Relaxed structures from a DFT study of these cases:
- the reaction Zr* + pyridine(g) → Zr(py)* (py = pyridine) at a top Zr atom (originally bonded to 6 F) on β-ZrF4(100)
- the reaction Zr(py)* + 4 F* → Zr vacancy + ZrF4(py)(g) (py = pyridine) at a top Zr atom (originally bonded to 6 F) on β-ZrF4(100)
- the reaction Zr* + 4 F* → Zr vacancy + ZrF4(g) at a top Zr atom (originally bonded to 6 F) on β-ZrF4(100)
- the reaction Zr* + 4 F* + pyridine(g) → Zr vacancy + ZrF4(py)(g) (py = pyridine) at a top Zr atom (originally bonded to 6 F) on β-ZrF4(100)
- the etch reaction ZrF4(s) + pyridine(g) → ZrF4(py)(g) (py = pyridine) of bulk ZrF4 (C2/c)
- a top Zr atom (originally bonded to 6 F) carrying 1 py (py = pyridine) on β-ZrF4(100)

They can include metastable forms and reference structures, such as a clean host or a free molecule. Learned potentials proposed many of the starting structures, and made any amorphous part.

A slab (C5F128H5NZr32), relaxed in r2SCAN+rVV10 with the first 54 atoms held:
171
Lattice="12.5928 0 0 3.1541 12.1914 0 0 0 32.5" pbc="T T F"
F 8.293 0.229 6.013
F 3.203 1.425 6
F 3.574 6.325 6.014
F 11.076 7.521 6
F 10.513 4.226 6.604
F 6.764 6.041 6.618
F 5.794 10.322 6.604
F 14.638 12.137 6.618
F 1.495 4.386 6.896
F 9.369 10.482 6.896
F 5.878 0.895 7.079
F 13.751 6.991 7.079
F 4.005 3.724 7.285
F 11.879 9.819 7.285
Zr 4.113 1.719 7.613
Zr 2.83 5.574 7.57
Zr 11.987 7.815 7.613
Zr 10.704 11.67 7.57
F 10.845 2.102 8.087
F 6.126 8.197 8.088
F 8.74 5.354 8.188
F 4.021 11.45 8.188
F 11.486 5.972 8.32
F 6.767 12.068 8.32
F 4.787 5.819 8.4
F 12.66 11.915 8.4
Zr 11.532 0.152 8.48
Zr 10.416 4.125 8.471
Zr 6.812 6.248 8.48
Zr 5.697 10.221 8.471
F 7.436 0.999 9.049
F 2.662 2.151 9
F 2.717 7.094 9.049
F 10.536 8.247 9.001
F 0.376 1.393 9.327
F 5.309 2.244 9.284
F 8.855 3.015 9.265
F 12.305 3.808 9.312
F 6.688 4.335 9.289
F 8.249 7.488 9.327
F 13.182 8.34 9.285
F 4.135 9.111 9.265
F 7.586 9.904 9.312
F 14.561 10.431 9.289
F 2.225 4.56 9.396
F 10.1 10.656 9.396
F 10.72 0.757 10.428
Zr 7.088 2.545 10.386
Zr 1.327 2.974 10.4
F 10.132 5.055 10.414
F 6.001 6.853 10.428
Zr 2.369 8.641 10.386
Zr 9.201 9.069 10.4
F 5.413 11.15 10.414
F 14.087 7.044 11.437
F 9.706 7.287 11.448
F 6.207 0.959 11.45
F 1.832 1.195 11.452
F 8.641 1.645 11.488
F 3.094 3.344 11.497
F 8.028 4.056 11.457
F 13.399 4.638 11.549
F 3.921 7.739 11.483
F 10.961 9.435 11.495
F 13.496 9.574 11.548
F 3.309 10.154 11.459
F 8.664 10.746 11.533
F 12.282 2.46 11.57
F 5.621 3.473 11.559
F 7.564 8.556 11.563
Zr 9.382 5.39 12.342
Zr 4.661 11.487 12.345
F 12.211 0.1 12.37
Zr 10.608 1.464 12.368
F 10.29 3.485 12.392
F 7.494 6.195 12.365
Zr 5.885 7.562 12.368
F 5.574 9.586 12.378
F 12.96 11.782 12.736
F 5.093 5.682 12.755
F 11.39 5.678 12.772
F 6.663 11.781 12.785
F 2.694 5.183 13.148
F 12.476 7.882 13.129
F 10.559 11.264 13.122
F 4.606 1.785 13.178
Zr 4.3 3.815 13.175
Zr 13.404 5.995 13.157
Zr 12.177 9.913 13.169
Zr 8.679 12.075 13.159
F 1.493 0.659 13.979
F 6.909 1.241 13.977
F 9.293 1.78 13.973
F 2.653 2.851 14.045
F 8.607 4.333 14.013
F 9.388 6.749 13.962
F 2.176 7.369 13.969
F 4.569 7.892 13.963
F 8.375 10.125 14.02
F 3.905 10.433 14.014
F 11.803 1.854 14.104
F 6.226 3.645 14.066
F 13.078 4.057 14.057
F 7.086 7.965 14.074
F 10.558 8.925 14.064
F 14.088 9.75 14.06
F 4.869 0.153 15.108
Zr 0.973 2.317 15.147
Zr 7.814 2.714 15.113
F 4.182 4.602 15.121
F 12.732 6.309 15.094
Zr 8.857 8.401 15.129
Zr 3.097 8.839 15.133
F 12.036 10.725 15.094
F 9.611 3.205 16.061
F 4.884 9.233 16.104
F 8.246 0.971 16.232
F 2.654 1.485 16.21
F 6.041 2.202 16.188
F 8.055 6.756 16.188
F 3.504 7.023 16.178
F 13.942 8.311 16.231
F 9.762 9.994 16.242
F 0.311 0.707 16.337
F 1.896 3.902 16.268
F 10.461 7.545 16.252
F 15.25 10.384 16.448
F 12.182 3.056 16.5
F 7.39 4.21 16.53
F 7.456 9.148 16.462
Zr 3.356 5.142 17.043
Zr 12.37 7.217 17.042
Zr 11.238 11.227 17.048
Zr 4.506 1.101 17.052
F 11.477 5.348 17.117
F 5.405 5.717 17.225
F 6.729 11.455 17.217
F 13.264 11.716 17.199
F 11.96 9.276 17.341
F 4.111 3.207 17.373
F 14.094 6.058 17.428
F 9.381 12.152 17.415
Zr 10.618 3.57 17.907
Zr 7.329 5.738 17.906
Zr 6.002 9.527 17.938
Zr 15.196 11.862 17.971
F 4.436 10.896 18.131
F 11.204 1.547 18.247
F 9.278 5.31 18.204
F 7.128 7.657 18.47
H 0.905 2.542 18.575
F 8.977 2.838 18.591
F 4.645 8.32 18.555
F 4.374 1.136 18.933
F 3.439 5.2 18.93
F 12.177 7.188 18.912
F 11.308 11.282 18.925
F 14.573 10.803 19.408
C 1.23 1.998 19.452
F 11.591 3.968 19.488
F 6.829 4.96 19.544
N 0.768 0.745 19.587
F 6.72 10.115 19.591
H 2.422 3.598 20.212
C 2.075 2.587 20.372
C 1.158 0.031 20.658
H 3.925 11.215 20.73
C 2.472 1.847 21.475
C 2.005 0.548 21.617
H 3.146 2.275 22.207
H 5.451 12.122 22.455

A slab (C5F128H5NZr32), relaxed in r2SCAN+rVV10 with the first 54 atoms held:
171
Lattice="12.5928 0 0 3.1541 12.1914 0 0 0 32.5" pbc="T T F"
F 8.293 0.229 6.013
F 3.203 1.425 6
F 3.574 6.325 6.014
F 11.076 7.521 6
F 10.513 4.226 6.604
F 6.764 6.041 6.618
F 5.794 10.322 6.604
F 14.638 12.137 6.618
F 1.495 4.386 6.896
F 9.369 10.482 6.896
F 5.878 0.895 7.079
F 13.751 6.991 7.079
F 4.005 3.724 7.285
F 11.879 9.819 7.285
Zr 4.113 1.719 7.613
Zr 2.83 5.574 7.57
Zr 11.987 7.815 7.613
Zr 10.704 11.67 7.57
F 10.845 2.102 8.087
F 6.126 8.197 8.088
F 8.74 5.354 8.188
F 4.021 11.45 8.188
F 11.486 5.972 8.32
F 6.767 12.068 8.32
F 4.787 5.819 8.4
F 12.66 11.915 8.4
Zr 11.532 0.152 8.48
Zr 10.416 4.125 8.471
Zr 6.812 6.248 8.48
Zr 5.697 10.221 8.471
F 7.436 0.999 9.049
F 2.662 2.151 9
F 2.717 7.094 9.049
F 10.536 8.247 9.001
F 0.376 1.393 9.327
F 5.309 2.244 9.284
F 8.855 3.015 9.265
F 12.305 3.808 9.312
F 6.688 4.335 9.289
F 8.249 7.488 9.327
F 13.182 8.34 9.285
F 4.135 9.111 9.265
F 7.586 9.904 9.312
F 14.561 10.431 9.289
F 2.225 4.56 9.396
F 10.1 10.656 9.396
F 10.72 0.757 10.428
Zr 7.088 2.545 10.386
Zr 1.327 2.974 10.4
F 10.132 5.055 10.414
F 6.001 6.853 10.428
Zr 2.369 8.641 10.386
Zr 9.201 9.069 10.4
F 5.413 11.15 10.414
F 6.202 0.957 11.443
F 14.088 7.047 11.445
F 9.706 7.287 11.448
F 1.831 1.195 11.454
F 8.639 1.643 11.49
F 3.095 3.343 11.497
F 8.029 4.056 11.459
F 13.398 4.638 11.549
F 3.922 7.74 11.484
F 10.966 9.432 11.485
F 13.499 9.574 11.549
F 3.31 10.154 11.458
F 8.662 10.743 11.531
F 12.281 2.461 11.569
F 5.623 3.47 11.562
F 7.563 8.554 11.563
Zr 9.382 5.392 12.342
Zr 4.662 11.486 12.348
F 12.212 0.1 12.367
Zr 10.61 1.463 12.368
F 10.29 3.485 12.391
F 7.493 6.194 12.366
Zr 5.885 7.562 12.368
F 5.575 9.586 12.382
F 12.964 11.781 12.743
F 5.092 5.681 12.751
F 11.389 5.68 12.775
F 6.665 11.785 12.783
F 2.693 5.182 13.142
F 12.477 7.88 13.139
F 10.56 11.267 13.103
F 4.608 1.787 13.183
Zr 4.298 3.816 13.178
Zr 13.402 5.991 13.164
Zr 12.175 9.908 13.163
Zr 8.683 12.077 13.152
F 1.492 0.654 13.984
F 6.916 1.246 13.969
F 9.299 1.783 13.975
F 2.65 2.851 14.045
F 8.611 4.334 14.015
F 9.379 6.748 13.965
F 2.176 7.358 13.985
F 4.57 7.883 13.966
F 10.538 8.925 14.041
F 8.368 10.135 14.021
F 3.902 10.428 14.013
F 11.805 1.851 14.103
F 6.226 3.65 14.07
F 13.076 4.056 14.057
F 7.084 7.969 14.076
F 14.088 9.747 14.07
F 4.888 0.16 15.105
Zr 7.821 2.72 15.108
F 4.176 4.61 15.121
F 12.728 6.304 15.102
Zr 8.849 8.408 15.133
Zr 3.104 8.831 15.136
F 12.008 10.707 15.077
Zr 0.97 2.315 15.155
F 9.607 3.201 16.072
F 4.904 9.241 16.097
F 8.251 0.969 16.227
F 2.664 1.486 16.205
F 6.062 2.207 16.188
F 8.057 6.768 16.197
F 3.512 7.033 16.203
F 10.47 7.545 16.239
F 13.932 8.324 16.231
F 9.76 9.994 16.24
F 0.312 0.704 16.35
F 1.895 3.902 16.268
F 12.183 3.058 16.493
F 7.395 4.222 16.529
F 7.456 9.16 16.476
F 2.718 10.348 16.482
Zr 4.528 1.109 17.034
Zr 12.372 7.225 17.048
Zr 11.24 11.227 17.035
Zr 3.347 5.138 17.055
F 11.497 5.348 17.147
F 13.277 11.641 17.078
F 6.731 11.477 17.189
F 5.393 5.694 17.256
F 4.119 3.2 17.356
F 14.098 6.074 17.43
F 11.939 9.278 17.365
F 9.387 12.15 17.421
Zr 10.623 3.576 17.906
Zr 7.332 5.745 17.911
Zr 5.982 9.585 17.942
Zr 15.146 11.847 17.962
F 11.045 1.503 18.105
F 9.293 5.35 18.197
F 4.466 11.057 18.192
F 7.031 7.657 18.447
H 1.907 1.451 18.563
F 8.974 2.918 18.65
F 4.571 8.461 18.584
F 4.384 1.156 18.918
F 3.408 5.135 18.941
F 12.175 7.195 18.918
F 11.388 11.373 18.905
F 14.459 10.734 19.328
C 1.438 1.555 19.532
F 11.69 3.803 19.462
F 6.828 10.122 19.546
F 6.865 4.998 19.572
N 0.334 0.823 19.732
H 2.86 2.958 20.284
C 1.965 2.392 20.497
C 12.299 0.902 20.915
H 11.414 0.289 21.031
C 1.315 2.474 21.719
C 12.764 1.715 21.931
H 1.695 3.123 22.498
H 12.231 1.75 22.871

A slab (C5F128H5NZr32), relaxed in r2SCAN+rVV10 with the first 54 atoms held:
171
Lattice="12.5928 0 0 3.1541 12.1914 0 0 0 32.5" pbc="T T F"
F 8.293 0.229 6.013
F 3.203 1.425 6
F 3.574 6.325 6.014
F 11.076 7.521 6
F 10.513 4.226 6.604
F 6.764 6.041 6.618
F 5.794 10.322 6.604
F 14.638 12.137 6.618
F 1.495 4.386 6.896
F 9.369 10.482 6.896
F 5.878 0.895 7.079
F 13.751 6.991 7.079
F 4.005 3.724 7.285
F 11.879 9.819 7.285
Zr 4.113 1.719 7.613
Zr 2.83 5.574 7.57
Zr 11.987 7.815 7.613
Zr 10.704 11.67 7.57
F 10.845 2.102 8.087
F 6.126 8.197 8.088
F 8.74 5.354 8.188
F 4.021 11.45 8.188
F 11.486 5.972 8.32
F 6.767 12.068 8.32
F 4.787 5.819 8.4
F 12.66 11.915 8.4
Zr 11.532 0.152 8.48
Zr 10.416 4.125 8.471
Zr 6.812 6.248 8.48
Zr 5.697 10.221 8.471
F 7.436 0.999 9.049
F 2.662 2.151 9
F 2.717 7.094 9.049
F 10.536 8.247 9.001
F 0.376 1.393 9.327
F 5.309 2.244 9.284
F 8.855 3.015 9.265
F 12.305 3.808 9.312
F 6.688 4.335 9.289
F 8.249 7.488 9.327
F 13.182 8.34 9.285
F 4.135 9.111 9.265
F 7.586 9.904 9.312
F 14.561 10.431 9.289
F 2.225 4.56 9.396
F 10.1 10.656 9.396
F 10.72 0.757 10.428
Zr 7.088 2.545 10.386
Zr 1.327 2.974 10.4
F 10.132 5.055 10.414
F 6.001 6.853 10.428
Zr 2.369 8.641 10.386
Zr 9.201 9.069 10.4
F 5.413 11.15 10.414
F 6.203 0.956 11.442
F 14.087 7.049 11.446
F 9.707 7.287 11.449
F 1.83 1.195 11.454
F 8.639 1.644 11.491
F 3.092 3.341 11.501
F 8.029 4.056 11.46
F 13.396 4.64 11.547
F 3.921 7.74 11.485
F 10.968 9.432 11.482
F 13.497 9.575 11.547
F 3.31 10.154 11.459
F 8.662 10.742 11.532
F 12.281 2.461 11.568
F 5.623 3.47 11.563
F 7.565 8.554 11.564
Zr 9.382 5.393 12.342
Zr 4.662 11.486 12.347
F 12.213 0.1 12.368
Zr 10.611 1.463 12.368
F 10.289 3.486 12.392
F 7.493 6.194 12.369
Zr 5.885 7.562 12.367
F 5.575 9.585 12.38
F 5.091 5.681 12.749
F 12.964 11.782 12.745
F 11.388 5.679 12.779
F 6.665 11.786 12.781
F 2.692 5.18 13.139
F 12.476 7.881 13.143
F 10.56 11.269 13.101
F 4.609 1.788 13.177
Zr 4.297 3.817 13.18
Zr 13.402 5.989 13.164
Zr 12.174 9.908 13.159
Zr 8.682 12.08 13.15
F 1.496 0.654 13.985
F 6.913 1.247 13.968
F 9.299 1.785 13.976
F 8.615 4.336 14.02
F 9.378 6.748 13.966
F 2.177 7.355 13.984
F 4.572 7.882 13.968
F 10.53 8.927 14.03
F 8.365 10.143 14.026
F 3.904 10.428 14.012
F 11.807 1.85 14.103
F 2.661 2.848 14.062
F 6.226 3.652 14.072
F 13.083 4.051 14.054
F 7.084 7.973 14.075
F 14.089 9.746 14.065
F 4.875 0.17 15.105
Zr 7.821 2.722 15.106
F 4.177 4.624 15.118
F 12.732 6.301 15.103
Zr 8.85 8.411 15.13
Zr 3.103 8.831 15.133
F 12.005 10.699 15.075
Zr 0.971 2.31 15.161
F 9.602 3.194 16.086
F 4.903 9.246 16.099
F 8.245 0.969 16.222
F 2.651 1.484 16.23
F 6.065 2.208 16.186
F 8.059 6.773 16.198
F 3.509 7.04 16.206
F 10.473 7.553 16.234
F 13.926 8.327 16.225
F 9.76 9.995 16.238
F 0.301 0.697 16.347
F 1.892 3.908 16.268
F 12.182 3.059 16.488
F 7.395 4.222 16.533
F 7.456 9.166 16.477
F 2.713 10.345 16.474
Zr 4.527 1.118 17.029
Zr 12.371 7.228 17.046
Zr 11.242 11.23 17.03
Zr 3.345 5.14 17.055
F 11.49 5.352 17.136
F 13.275 11.66 17.051
F 6.727 11.486 17.208
F 4.127 3.205 17.338
F 5.394 5.703 17.257
F 14.095 6.08 17.434
F 11.939 9.284 17.372
F 9.384 12.149 17.415
Zr 10.634 3.579 17.906
Zr 7.331 5.748 17.91
Zr 5.981 9.581 17.941
Zr 15.135 11.834 17.962
F 11.064 1.503 18.111
F 9.291 5.343 18.197
F 4.453 11.047 18.196
F 7.042 7.662 18.455
F 4.577 8.449 18.581
F 9.006 2.913 18.688
F 4.407 1.176 18.919
F 3.411 5.133 18.938
F 12.161 7.191 18.915
F 11.399 11.399 18.899
H 2.126 0.978 18.963
F 14.406 10.675 19.266
F 11.732 3.813 19.44
F 6.87 4.982 19.564
F 6.798 10.143 19.554
N 0.263 0.742 19.808
C 1.498 1.261 19.794
H 2.97 2.49 20.724
H 11.058 0.572 20.814
C 12.047 1.015 20.843
C 1.967 2.092 20.794
C 12.449 1.823 21.889
C 1.127 2.381 21.859
H 11.767 2.018 22.704
H 1.459 3.035 22.656
